Relaxed structures from a DFT study of a neutral Be atom on Ga's site in clean GaAs(001)-c(4×4)β

They can include metastable forms and reference structures, such as a clean host or a free molecule. Learned potentials proposed many of the starting structures, and made any amorphous part.

A slab (As62BeGa47H12), relaxed in r2SCAN+rVV10 with the first 28 atoms held:
122
Lattice="11.2954 0 0 0 11.2954 0 0 0 32.5" pbc="T T F"
H 3.413 0.589 6
H 9.061 0.589 6
H 5.058 2.235 6
H 10.706 2.235 6
H 0.589 3.413 6
H 6.237 3.413 6
H 3.413 6.237 6
H 9.061 6.237 6
H 5.058 7.882 6
H 10.706 7.882 6
H 0.589 9.061 6
H 6.237 9.061 6
As 4.236 1.412 6.994
As 9.883 1.412 6.994
As 1.412 4.236 6.994
As 7.06 4.236 6.994
As 4.236 7.06 6.994
As 9.883 7.06 6.994
As 1.412 9.883 6.994
As 7.06 9.883 6.994
Ga 0 0 8.406
Ga 5.648 0 8.406
Ga 2.824 2.824 8.406
Ga 8.472 2.824 8.406
Ga 0 5.648 8.406
Ga 5.648 5.648 8.406
Ga 2.824 8.472 8.406
Ga 8.472 8.472 8.406
As 1.416 1.378 9.818
As 7.067 1.377 9.817
As 4.2 4.243 9.819
As 9.85 4.242 9.816
As 1.419 7.023 9.817
As 7.065 7.027 9.816
As 4.201 9.889 9.817
As 9.847 9.891 9.819
Ga 5.617 2.791 11.211
Ga 11.263 2.794 11.212
Ga 5.616 8.441 11.21
Ga 11.266 8.44 11.205
Ga 2.759 5.584 11.266
Ga 8.404 5.58 11.253
Ga 2.765 11.236 11.257
Ga 8.407 11.233 11.266
As 4.197 1.369 12.626
As 9.833 1.384 12.631
As 4.206 7.012 12.629
As 9.839 7.016 12.615
As 1.361 4.173 12.67
As 7.005 4.181 12.662
As 1.362 9.829 12.656
As 6.993 9.835 12.668
Ga 11.233 5.603 14.049
Ga 2.804 8.429 14.05
Ga 8.427 8.415 14.041
Ga 11.252 11.269 14.041
Ga 2.822 2.795 14.076
Ga 8.402 2.759 14.084
Ga 5.577 5.578 14.076
Ga 5.618 11.289 14.084
As 1.381 7.004 15.432
As 9.826 9.854 15.429
As 1.38 1.369 15.456
As 6.925 1.46 15.524
As 4.283 4.103 15.52
As 9.825 4.196 15.478
As 7.017 7.005 15.46
As 4.196 9.849 15.478
Ga 8.396 0 16.797
Be 5.597 2.777 16.814
Ga 2.808 5.555 16.796
Ga 11.262 8.44 16.815
Ga 2.812 0 16.901
Ga 11.259 2.779 16.872
Ga 8.377 5.574 16.911
Ga 5.617 8.42 16.881
As 4.284 1.494 18.161
As 6.897 4.066 18.156
As 4.16 6.982 18.247
As 9.864 7.035 18.239
As 9.833 1.34 18.254
As 1.409 4.189 18.26
As 1.347 9.854 18.252
As 7.042 9.881 18.251
Ga 5.584 0.023 19.597
Ga 8.378 2.775 19.595
Ga 5.54 5.478 19.602
Ga 11.278 5.608 19.631
Ga 2.753 8.42 19.632
Ga 8.512 8.512 19.638
Ga 2.823 2.751 19.669
Ga 11.25 11.257 19.705
As 7.012 7.002 20.81
As 9.891 4.12 20.958
As 4.127 9.921 20.963
As 1.383 1.371 21.083
As 7.013 1.369 21.087
As 1.367 7.016 21.096
As 4.159 4.152 21.203
As 9.876 9.877 21.213
Ga 8.424 5.598 22.142
Ga 5.6 8.427 22.125
Ga 11.252 2.772 22.513
Ga 2.774 11.254 22.533
Ga 8.521 0.158 22.584
Ga 5.499 2.575 22.588
Ga 2.583 5.495 22.583
Ga 0.153 8.525 22.595
As 7.071 4.312 23.687
As 9.711 6.954 23.685
As 4.315 7.072 23.674
As 6.954 9.709 23.676
As 4.106 1.265 24.132
As 9.926 1.464 24.118
As 1.263 4.102 24.117
As 1.466 9.921 24.13
As 6.105 6.11 25.125
As 7.918 7.92 25.128
As 8.812 3.39 25.2
As 10.639 5.221 25.202
As 3.394 8.801 25.201
As 5.225 10.63 25.2

A slab (As62BeGa47H12), relaxed in r2SCAN+rVV10 with the first 28 atoms held:
122
Lattice="11.2954 0 0 0 11.2954 0 0 0 32.5" pbc="T T F"
H 3.413 0.589 6
H 9.061 0.589 6
H 5.058 2.235 6
H 10.706 2.235 6
H 0.589 3.413 6
H 6.237 3.413 6
H 3.413 6.237 6
H 9.061 6.237 6
H 5.058 7.882 6
H 10.706 7.882 6
H 0.589 9.061 6
H 6.237 9.061 6
As 4.236 1.412 6.994
As 9.883 1.412 6.994
As 1.412 4.236 6.994
As 7.06 4.236 6.994
As 4.236 7.06 6.994
As 9.883 7.06 6.994
As 1.412 9.883 6.994
As 7.06 9.883 6.994
Ga 0 0 8.406
Ga 5.648 0 8.406
Ga 2.824 2.824 8.406
Ga 8.472 2.824 8.406
Ga 0 5.648 8.406
Ga 5.648 5.648 8.406
Ga 2.824 8.472 8.406
Ga 8.472 8.472 8.406
As 1.419 1.376 9.814
As 7.069 1.376 9.821
As 4.199 4.245 9.823
As 9.849 4.242 9.812
As 1.42 7.022 9.821
As 7.065 7.026 9.812
As 4.2 9.892 9.813
As 9.846 9.892 9.823
Ga 5.612 2.786 11.209
Ga 11.264 2.794 11.201
Ga 8.409 5.585 11.249
Ga 5.616 8.442 11.199
Ga 11.271 8.445 11.209
Ga 2.759 5.584 11.276
Ga 2.76 11.231 11.259
Ga 8.408 11.234 11.276
As 4.194 1.365 12.627
As 9.859 1.376 12.631
As 4.197 7.038 12.628
As 9.841 7.017 12.614
As 1.353 4.165 12.67
As 7.006 4.183 12.653
As 1.363 9.829 12.665
As 6.986 9.827 12.667
Ga 8.442 2.783 14.049
Ga 5.601 5.619 14.041
Ga 11.238 5.608 14.049
Ga 8.432 8.42 14.041
Ga 2.757 2.73 14.075
Ga 2.826 8.467 14.083
Ga 5.554 11.223 14.084
Ga 11.29 11.292 14.075
As 7.009 1.366 15.428
As 4.19 4.187 15.425
As 1.373 7.024 15.428
As 9.847 9.845 15.424
As 1.463 1.276 15.546
As 9.846 4.188 15.482
As 7.01 7.025 15.465
As 4.102 9.93 15.566
Ga 0.004 2.742 16.846
Ga 5.56 2.739 16.842
Ga 2.771 5.595 16.822
Ga 0.006 8.479 16.841
Ga 8.435 11.259 16.822
Ga 8.417 5.613 16.886
Ga 5.58 8.46 16.854
Be 2.775 11.257 16.866
As 4.099 1.307 18.161
As 6.98 4.15 18.247
As 4.16 7.001 18.247
As 9.886 7.056 18.24
As 1.434 9.938 18.163
As 9.854 1.338 18.254
As 1.403 4.181 18.26
As 7.034 9.875 18.251
Ga 5.571 0.011 19.597
Ga 8.423 2.747 19.632
Ga 5.513 5.519 19.638
Ga 11.283 5.612 19.632
Ga 2.728 8.461 19.596
Ga 8.516 8.517 19.637
Ga 2.81 2.738 19.67
Ga 0 11.227 19.668
As 7.019 7.015 20.825
As 9.91 4.125 20.977
As 4.124 9.91 20.971
As 1.373 1.366 21.091
As 7.003 1.364 21.082
As 1.373 7.031 21.081
As 4.153 4.142 21.199
As 9.893 9.882 21.196
Ga 8.429 5.6 22.148
Ga 5.598 8.431 22.139
Ga 11.263 2.768 22.53
Ga 2.775 11.255 22.534
Ga 8.528 0.155 22.571
Ga 5.502 2.577 22.591
Ga 2.578 5.503 22.572
Ga 0.156 8.528 22.589
As 7.073 4.313 23.689
As 9.715 6.957 23.688
As 4.316 7.069 23.679
As 6.961 9.713 23.68
As 4.109 1.267 24.134
As 9.92 1.462 24.119
As 1.273 4.112 24.122
As 1.468 9.92 24.132
As 6.108 6.109 25.129
As 7.921 7.921 25.131
As 8.811 3.391 25.202
As 10.641 5.222 25.204
As 3.396 8.802 25.202
As 5.229 10.633 25.202

A slab (As62BeGa47H12), relaxed in r2SCAN+rVV10 with the first 28 atoms held:
122
Lattice="11.2954 0 0 0 11.2954 0 0 0 32.5" pbc="T T F"
H 3.413 0.589 6
H 9.061 0.589 6
H 5.058 2.235 6
H 10.706 2.235 6
H 0.589 3.413 6
H 6.237 3.413 6
H 3.413 6.237 6
H 9.061 6.237 6
H 5.058 7.882 6
H 10.706 7.882 6
H 0.589 9.061 6
H 6.237 9.061 6
As 4.236 1.412 6.994
As 9.883 1.412 6.994
As 1.412 4.236 6.994
As 7.06 4.236 6.994
As 4.236 7.06 6.994
As 9.883 7.06 6.994
As 1.412 9.883 6.994
As 7.06 9.883 6.994
Ga 0 0 8.406
Ga 5.648 0 8.406
Ga 2.824 2.824 8.406
Ga 8.472 2.824 8.406
Ga 0 5.648 8.406
Ga 5.648 5.648 8.406
Ga 2.824 8.472 8.406
Ga 8.472 8.472 8.406
As 1.417 1.378 9.811
As 7.059 1.389 9.822
As 4.202 4.24 9.819
As 9.839 4.248 9.816
As 1.427 7.02 9.822
As 7.064 7.026 9.813
As 4.209 9.878 9.817
As 9.85 9.889 9.817
Ga 5.647 2.834 11.234
Ga 11.268 2.805 11.19
Ga 5.594 8.406 11.222
Ga 11.271 8.438 11.201
Ga 2.773 11.237 11.243
Ga 2.804 5.617 11.283
Ga 8.377 5.566 11.27
Ga 8.407 11.24 11.253
As 4.202 1.379 12.607
As 9.84 1.396 12.609
As 1.364 4.185 12.642
As 9.834 7.017 12.604
As 1.378 9.822 12.647
As 7.001 9.817 12.641
As 6.921 4.28 12.729
As 4.297 6.938 12.694
Ga 2.828 2.814 14.044
Ga 8.41 2.832 14.002
Be 5.614 5.624 14.011
Ga 11.242 5.612 14.029
Ga 2.846 8.397 14.003
Ga 8.399 8.384 14.047
Ga 5.599 11.254 14.03
Ga 11.259 11.273 14.018
As 4.293 4.295 15.311
As 1.389 1.384 15.434
As 7.025 1.382 15.41
As 6.932 6.926 15.352
As 1.388 7.018 15.41
As 9.836 9.839 15.4
As 9.833 4.205 15.461
As 4.202 9.835 15.462
Ga 5.582 2.825 16.759
Ga 2.822 5.576 16.765
Ga 8.385 5.646 16.832
Ga 5.652 8.386 16.826
Ga 11.271 8.444 16.795
Ga 8.441 11.266 16.801
Ga 11.268 2.789 16.853
Ga 2.786 11.262 16.859
As 9.852 1.344 18.243
As 4.206 1.423 18.227
As 1.424 4.201 18.232
As 6.996 4.166 18.231
As 4.171 6.994 18.226
As 9.871 7.049 18.218
As 1.345 9.848 18.248
As 7.05 9.866 18.223
Ga 8.426 2.763 19.624
Ga 5.527 5.526 19.629
Ga 11.289 5.619 19.61
Ga 2.767 8.422 19.624
Ga 8.524 8.52 19.63
Ga 5.621 11.287 19.609
Ga 2.791 2.786 19.698
Ga 11.261 11.26 19.705
As 7.027 7.022 20.822
As 9.921 4.133 20.967
As 4.137 9.917 20.967
As 1.381 1.375 21.097
As 7.026 1.37 21.089
As 1.375 7.021 21.089
As 4.167 4.163 21.212
As 9.885 9.881 21.213
Ga 8.441 5.609 22.144
Ga 5.613 8.437 22.144
Ga 11.265 2.784 22.537
Ga 2.787 11.258 22.537
Ga 8.536 0.163 22.596
Ga 5.511 2.581 22.593
Ga 2.584 5.508 22.594
Ga 0.167 8.532 22.596
As 7.088 4.319 23.684
As 9.725 6.959 23.691
As 4.324 7.083 23.684
As 6.963 9.72 23.691
As 4.112 1.276 24.134
As 9.939 1.469 24.132
As 1.282 4.109 24.136
As 1.475 9.932 24.132
As 6.117 6.113 25.128
As 7.93 7.924 25.136
As 8.818 3.399 25.209
As 10.648 5.228 25.213
As 3.403 8.813 25.211
As 5.232 10.642 25.212

A slab (As62BeGa47H12), relaxed in r2SCAN+rVV10 with the first 28 atoms held:
122
Lattice="11.2954 0 0 0 11.2954 0 0 0 32.5" pbc="T T F"
H 3.413 0.589 6
H 9.061 0.589 6
H 5.058 2.235 6
H 10.706 2.235 6
H 0.589 3.413 6
H 6.237 3.413 6
H 3.413 6.237 6
H 9.061 6.237 6
H 5.058 7.882 6
H 10.706 7.882 6
H 0.589 9.061 6
H 6.237 9.061 6
As 4.236 1.412 6.994
As 9.883 1.412 6.994
As 1.412 4.236 6.994
As 7.06 4.236 6.994
As 4.236 7.06 6.994
As 9.883 7.06 6.994
As 1.412 9.883 6.994
As 7.06 9.883 6.994
Ga 0 0 8.406
Ga 5.648 0 8.406
Ga 2.824 2.824 8.406
Ga 8.472 2.824 8.406
Ga 0 5.648 8.406
Ga 5.648 5.648 8.406
Ga 2.824 8.472 8.406
Ga 8.472 8.472 8.406
As 1.406 1.385 9.818
As 7.065 1.379 9.817
As 4.213 4.234 9.824
As 9.85 4.24 9.813
As 1.417 7.026 9.815
As 7.071 7.015 9.816
As 4.201 9.889 9.81
As 9.844 9.899 9.824
Ga 5.66 2.821 11.234
Ga 11.229 2.772 11.224
Ga 5.627 8.445 11.188
Ga 11.264 8.445 11.201
Ga 2.766 11.244 11.243
Ga 2.766 5.585 11.253
Ga 8.39 5.553 11.27
Ga 8.44 11.279 11.284
As 4.208 1.373 12.607
As 1.344 4.18 12.644
As 4.218 7.019 12.607
As 9.842 7.009 12.604
As 1.356 9.845 12.647
As 7.006 9.837 12.639
As 9.76 1.475 12.697
As 7.104 4.097 12.729
Ga 11.221 0.015 13.996
Ga 2.789 2.775 14.022
Be 8.448 2.796 14.018
Ga 5.651 5.586 13.994
Ga 2.808 8.435 14.027
Ga 8.437 8.423 14.021
Ga 11.203 5.575 14.054
Ga 5.638 11.294 14.053
As 7.118 1.468 15.315
As 1.368 1.375 15.441
As 9.748 4.11 15.369
As 4.208 4.201 15.407
As 1.368 7.011 15.404
As 7.027 7.011 15.444
As 9.843 9.858 15.407
As 4.212 9.856 15.456
Ga 8.417 0.012 16.766
Ga 5.648 2.759 16.761
Ga 11.227 2.813 16.818
Ga 2.78 5.599 16.801
Ga 8.451 5.58 16.832
Ga 11.268 8.448 16.796
Ga 5.629 8.427 16.861
Ga 2.782 11.267 16.859
As 9.849 1.346 18.235
As 4.216 1.414 18.228
As 1.395 4.194 18.233
As 6.998 4.164 18.232
As 4.169 6.997 18.235
As 9.881 7.04 18.219
As 1.345 9.849 18.249
As 7.057 9.895 18.223
Ga 8.43 2.759 19.624
Ga 5.531 5.522 19.63
Ga 11.288 5.62 19.625
Ga 2.762 8.427 19.632
Ga 8.524 8.521 19.615
Ga 5.62 11.288 19.625
Ga 2.79 2.787 19.686
Ga 11.255 11.266 19.698
As 7.027 7.027 20.816
As 9.916 4.134 20.975
As 4.135 9.915 20.976
As 1.382 1.377 21.09
As 7.026 1.375 21.096
As 1.376 7.022 21.098
As 4.163 4.163 21.206
As 9.883 9.881 21.205
Ga 8.437 5.614 22.144
Ga 5.614 8.435 22.146
Ga 11.268 2.783 22.535
Ga 2.783 11.263 22.538
Ga 8.538 0.161 22.595
Ga 5.508 2.584 22.595
Ga 2.587 5.508 22.598
Ga 0.163 8.537 22.597
As 7.084 4.324 23.685
As 9.723 6.962 23.691
As 4.326 7.083 23.687
As 6.963 9.72 23.692
As 4.109 1.28 24.136
As 9.941 1.467 24.13
As 1.283 4.108 24.137
As 1.471 9.936 24.134
As 6.118 6.115 25.135
As 7.929 7.926 25.14
As 8.818 3.398 25.204
As 10.647 5.227 25.211
As 3.401 8.815 25.21
As 5.229 10.644 25.211

A slab (As62BeGa47H12), relaxed in r2SCAN+rVV10 with the first 28 atoms held:
122
Lattice="11.2954 0 0 0 11.2954 0 0 0 32.5" pbc="T T F"
H 3.413 0.589 6
H 9.061 0.589 6
H 5.058 2.235 6
H 10.706 2.235 6
H 0.589 3.413 6
H 6.237 3.413 6
H 3.413 6.237 6
H 9.061 6.237 6
H 5.058 7.882 6
H 10.706 7.882 6
H 0.589 9.061 6
H 6.237 9.061 6
As 4.236 1.412 6.994
As 9.883 1.412 6.994
As 1.412 4.236 6.994
As 7.06 4.236 6.994
As 4.236 7.06 6.994
As 9.883 7.06 6.994
As 1.412 9.883 6.994
As 7.06 9.883 6.994
Ga 0 0 8.406
Ga 5.648 0 8.406
Ga 2.824 2.824 8.406
Ga 8.472 2.824 8.406
Ga 0 5.648 8.406
Ga 5.648 5.648 8.406
Ga 2.824 8.472 8.406
Ga 8.472 8.472 8.406
As 1.417 1.378 9.814
As 7.053 1.385 9.822
As 4.201 4.24 9.821
As 9.861 4.235 9.816
As 1.423 7.014 9.822
As 7.065 7.027 9.81
As 4.196 9.899 9.816
As 9.849 9.889 9.817
Ga 0.011 2.824 11.224
Ga 5.582 2.769 11.234
Ga 8.416 5.585 11.24
Ga 5.614 8.446 11.189
Ga 11.277 8.444 11.2
Ga 2.74 5.553 11.282
Ga 8.412 11.246 11.253
Ga 2.793 11.276 11.274
As 9.86 1.387 12.607
As 7.003 4.186 12.641
As 4.203 7.02 12.604
As 9.856 7.009 12.607
As 1.37 9.843 12.642
As 6.992 9.838 12.644
As 4.108 1.461 12.697
As 1.444 4.09 12.731
Ga 0.002 0.016 14.045
Be 2.79 2.78 14.009
Ga 8.449 2.794 14.03
Ga 5.574 5.588 14.046
Ga 11.281 5.574 14.002
Ga 2.808 8.436 14.03
Ga 8.438 8.423 14.019
Ga 5.561 11.294 14.004
As 1.473 1.468 15.346
As 4.104 4.108 15.311
As 7.016 1.375 15.411
As 1.38 7.011 15.41
As 7.016 7.012 15.439
As 9.856 9.859 15.4
As 9.853 4.204 15.462
As 4.2 9.856 15.462
Ga 2.757 0.01 16.823
Ga 0.014 2.761 16.818
Ga 5.565 2.811 16.76
Ga 2.807 5.561 16.766
Ga 11.273 8.446 16.795
Ga 8.443 11.268 16.801
Ga 8.426 5.618 16.868
Ga 5.623 8.429 16.862
As 9.865 1.349 18.227
As 4.2 1.412 18.235
As 1.412 4.197 18.241
As 6.983 4.161 18.223
As 4.165 6.983 18.219
As 9.885 7.054 18.235
As 1.348 9.862 18.232
As 7.054 9.881 18.24
Ga 8.43 2.759 19.61
Ga 5.526 5.527 19.63
Ga 11.293 5.616 19.624
Ga 2.762 8.427 19.61
Ga 8.524 8.521 19.637
Ga 5.615 11.293 19.624
Ga 2.79 2.787 19.698
Ga 11.26 11.261 19.698
As 7.025 7.022 20.824
As 9.913 4.131 20.968
As 4.133 9.91 20.967
As 1.378 1.375 21.096
As 7.03 1.377 21.09
As 1.379 7.027 21.089
As 4.166 4.165 21.212
As 9.887 9.885 21.214
Ga 8.437 5.608 22.147
Ga 5.61 8.435 22.146
Ga 11.262 2.782 22.535
Ga 2.783 11.257 22.535
Ga 8.537 0.166 22.597
Ga 5.514 2.585 22.594
Ga 2.587 5.513 22.594
Ga 0.168 8.535 22.597
As 7.087 4.322 23.691
As 9.724 6.961 23.688
As 4.325 7.084 23.691
As 6.962 9.722 23.688
As 4.112 1.276 24.129
As 9.938 1.471 24.135
As 1.28 4.111 24.13
As 1.474 9.934 24.136
As 6.119 6.117 25.135
As 7.931 7.927 25.136
As 8.82 3.402 25.212
As 10.649 5.231 25.212
As 3.404 8.816 25.214
As 5.232 10.645 25.211
